Relaxed point defects in Ge13Sb13Te32 (P1)

Each is one defect in a periodic cell, named by the atoms that it adds and removes. Nearby atoms may have rearranged, and its site needn't be the most stable one. Unless it was free, the lattice is the bulk crystal's, which may come from another functional.

One interstitial O atom (Ge26OSb26Te64), relaxed in r2SCAN+rVV10 with the lattice free:
117
Lattice="12.3162 -12.3694 -0.2361 -11.986 -0.1574 -12.0305 -11.8952 11.7114 -24.233" pbc="T T T"
Te -14.543 2.249 -33.69
Te -11.724 2.226 -30.905
Te -8.664 -0.818 -30.769
Te -14.744 5.282 -30.765
Te -17.854 8.323 -30.738
Ge -11.743 -0.476 -30.602
Sb -14.987 8.427 -30.385
Sb -11.724 2.46 -28.057
Te -5.484 -1.012 -27.835
Te -11.551 -0.729 -27.761
Te -8.657 2.19 -27.756
Te -11.728 5.33 -27.818
Ge -8.711 -0.553 -27.731
Te -14.769 8.428 -27.589
Te -8.572 -0.987 -24.939
Te -11.895 2.548 -24.852
Te -5.597 -3.902 -24.807
Te -2.457 -0.764 -24.841
Te -5.682 2.351 -24.753
Te -14.853 5.525 -24.653
Te -8.637 5.466 -24.657
Sb -5.741 -0.617 -24.618
Te -11.706 8.573 -24.624
Sb -2.804 2.484 -24.477
Ge -5.816 5.555 -24.369
Ge -8.928 8.487 -24.394
Sb -11.932 5.622 -24.265
Sb -15.064 8.604 -24.252
Sb -9.065 2.418 -24.012
Ge -11.473 -0.119 -23.92
O -10.166 0.91 -22.99
Te 0.392 -0.968 -21.789
Ge -5.681 -3.891 -21.728
Te -2.498 -3.853 -21.691
Te -5.705 -0.772 -21.715
Te -5.679 5.454 -21.674
Te -8.695 8.456 -21.685
Sb -2.836 -0.462 -21.571
Te -14.623 2.566 -21.455
Te -11.771 5.417 -21.476
Sb -9.163 -0.03 -21.396
Ge -15.122 5.714 -21.358
Ge -9.05 5.668 -21.384
Te -8.345 2.739 -21.288
Te -2.634 -6.758 -18.759
Te 0.33 -3.79 -18.827
Te -5.757 -3.721 -18.745
Ge 0.163 -6.563 -18.593
Te -2.657 -0.561 -18.606
Te -11.918 2.558 -18.59
Te -5.725 2.569 -18.634
Te -8.9 5.535 -18.57
Ge -2.836 2.585 -18.513
Sb -2.888 -3.605 -18.385
Te -8.902 -0.537 -18.367
Sb -5.992 -0.285 -18.375
Ge -11.964 -0.135 -18.356
Ge -6.096 5.692 -18.38
Sb -9.081 8.487 -18.352
Te 0.387 -6.702 -15.807
Te 3.522 -3.828 -15.734
Sb 0.347 -3.539 -15.721
Te -2.739 2.431 -15.735
Sb -11.97 2.783 -15.712
Sb -5.926 2.757 -15.652
Te -2.648 -3.617 -15.595
Te -5.73 -0.672 -15.555
Te -8.87 2.539 -15.611
Te -5.913 5.629 -15.639
Ge -2.95 -0.436 -15.485
Ge -8.976 -0.197 -15.401
Ge -8.884 5.746 -15.36
Te 0.328 -9.717 -12.669
Te 3.503 -6.643 -12.715
Te -2.758 -6.505 -12.654
Te 0.431 -3.513 -12.662
Te -5.851 -3.525 -12.566
Te -2.754 -0.415 -12.597
Ge 3.222 -3.617 -12.455
Te -8.923 -0.436 -12.463
Te -5.883 2.708 -12.472
Ge 6.334 -6.532 -12.364
Sb 0.17 -6.41 -12.281
Sb -3.016 -3.373 -12.266
Sb -5.968 -0.236 -12.311
Sb -9.099 2.779 -12.175
Sb -2.957 2.788 -12.229
Te 6.409 -6.635 -9.666
Te 3.424 -3.591 -9.722
Te 3.409 -9.53 -9.579
Sb 3.101 -12.351 -9.489
Te 0.325 -6.5 -9.49
Ge -5.887 -3.525 -9.472
Te -2.742 -3.51 -9.47
Ge 3.069 -6.351 -9.409
Ge -3.003 -6.323 -9.377
Te -5.879 -0.418 -9.433
Te 0.117 -0.871 -9.275
Sb -2.96 -0.135 -9.347
Te 6.371 -9.448 -6.697
Te 3.203 -6.531 -6.589
Te 0.12 -3.483 -6.529
Sb 6.153 -12.296 -6.436
Ge 5.985 -6.348 -6.378
Ge -0.045 -6.244 -6.354
Te -2.859 -0.233 -6.366
Sb 3.026 -3.55 -6.312
Ge -3.046 2.92 -6.279
Te 9.354 -9.606 -3.728
Sb 6.147 -9.283 -3.701
Te 6.171 -6.416 -3.64
Te 3.299 -3.492 -3.464
Te 0.183 -0.244 -3.454
Sb 0.118 -3.211 -3.445
Ge 3.201 -6.291 -3.302
Ge -3.113 -0.114 -3.292
Ge 12.271 -12.333 -0.269
